Relaxed crystal structures

Zr24P8H (P2), relaxed in r2SCAN+rVV10:
{"group": "P2", "cell": {"a": 10.818, "b": 5.37, "c": 10.828, "beta": 90.05}, "sites": [["Zr", "2e", 0.0279, 0, 0.6364], ["Zr", "2e", 0.0867, 0.7376, 0.1102], ["Zr", "2e", 0.1091, 0.2433, 0.9134], ["Zr", "2e", 0.1373, 0.5562, 0.472], ["Zr", "2e", 0.181, 0.2603, 0.217], ["Zr", "2e", 0.2164, 0.7642, 0.8191], ["Zr", "2e", 0.2852, 0.2936, 0.6795], ["Zr", "2e", 0.3207, 0.792, 0.2853], ["Zr", "2e", 0.3624, 0.5001, 0.0279], ["Zr", "2e", 0.3932, 0.8164, 0.5848], ["Zr", "2e", 0.4158, 0.3158, 0.3932], ["Zr", "2e", 0.4727, 0.057, 0.8632], ["P", "2e", 0.041, 0.4914, 0.7056], ["P", "2e", 0.2065, 0.0655, 0.4593], ["P", "2e", 0.2938, 0.9902, 0.041], ["P", "2e", 0.4589, 0.5658, 0.794], ["H", "1a", 0, 0.9893, 0]]}

Zr2Sb2H (C2/m), relaxed in r2SCAN+rVV10:
{"group": "C2/m", "cell": {"a": 10.571, "b": 3.758, "c": 10.747, "beta": 116.12}, "sites": [["Zr", "4i", 0.0566, 0, 0.3814], ["Zr", "4i", 0.3584, 0, 0.8498], ["Sb", "4i", 0.1055, 0, 0.923], ["Sb", "4i", 0.3325, 0, 0.3695], ["H", "4i", 0.4201, 0, 0.694]]}

Zr2Sb2H (P-4m2), relaxed in r2SCAN+rVV10:
{"group": "P-4m2", "cell": {"a": 3.807, "c": 6.573}, "sites": [["Zr", "2g", 0, 0.5, 0.1524], ["Sb", "2g", 0, 0.5, 0.6656], ["H", "1a", 0, 0, 0]]}

Zr2Sb2H (P-4m2), relaxed in r2SCAN:
{"group": "P-4m2", "cell": {"a": 3.818, "c": 6.629}, "sites": [["Zr", "2g", 0, 0.5, 0.1512], ["Sb", "2g", 0, 0.5, 0.6681], ["H", "1a", 0, 0, 0]]}

ZrP2 (Pnma), relaxed in r2SCAN+rVV10:
{"group": "Pnma", "cell": {"a": 6.499, "b": 3.517, "c": 8.777}, "sites": [["Zr", "4c", 0.2188, 0.25, 0.1623], ["P", "4c", 0.0971, 0.25, 0.8548], ["P", "4c", 0.1085, 0.25, 0.4605]]}

ZrCoP (Pnma), relaxed in r2SCAN+rVV10:
{"group": "Pnma", "cell": {"a": 6.303, "b": 3.677, "c": 7.09}, "sites": [["Zr", "4c", 0.0174, 0.25, 0.1842], ["Co", "4c", 0.1371, 0.25, 0.5607], ["P", "4c", 0.276, 0.25, 0.8887]]}

ZrFeP (Pnma), relaxed in r2SCAN+rVV10:
{"group": "Pnma", "cell": {"a": 6.397, "b": 3.591, "c": 7.541}, "sites": [["Zr", "4c", 0.0301, 0.25, 0.1732], ["Fe", "4c", 0.1329, 0.25, 0.5627], ["P", "4c", 0.2701, 0.25, 0.8757]]}

ZrFeP (Pnma), no spin, relaxed in r2SCAN+rVV10:
{"group": "Pnma", "cell": {"a": 6.292, "b": 3.742, "c": 6.99}, "sites": [["Zr", "4c", 0.0121, 0.25, 0.1873], ["Fe", "4c", 0.1447, 0.25, 0.5627], ["P", "4c", 0.2839, 0.25, 0.8904]]}

Zr2CoP (P21/m), relaxed in r2SCAN+rVV10:
{"group": "P2_1/m", "cell": {"a": 5.233, "b": 3.625, "c": 7.433, "beta": 110.03}, "sites": [["Zr", "2e", 0.2056, 0.25, 0.4199], ["Zr", "2e", 0.7249, 0.25, 0.9358], ["Co", "2e", 0.1417, 0.25, 0.7892], ["P", "2e", 0.6409, 0.25, 0.2888]]}

ZrFeP (Pnma), relaxed in PBEsol:
{"group": "Pnma", "cell": {"a": 6.257, "b": 3.721, "c": 6.982}, "sites": [["Zr", "4c", 0.0137, 0.25, 0.1858], ["Fe", "4c", 0.1457, 0.25, 0.5626], ["P", "4c", 0.2837, 0.25, 0.8888]]}

ZrCoP (Pnma), relaxed in PBEsol:
{"group": "Pnma", "cell": {"a": 6.271, "b": 3.66, "c": 7.069}, "sites": [["Zr", "4c", 0.0184, 0.25, 0.1833], ["Co", "4c", 0.1381, 0.25, 0.5608], ["P", "4c", 0.2759, 0.25, 0.8872]]}
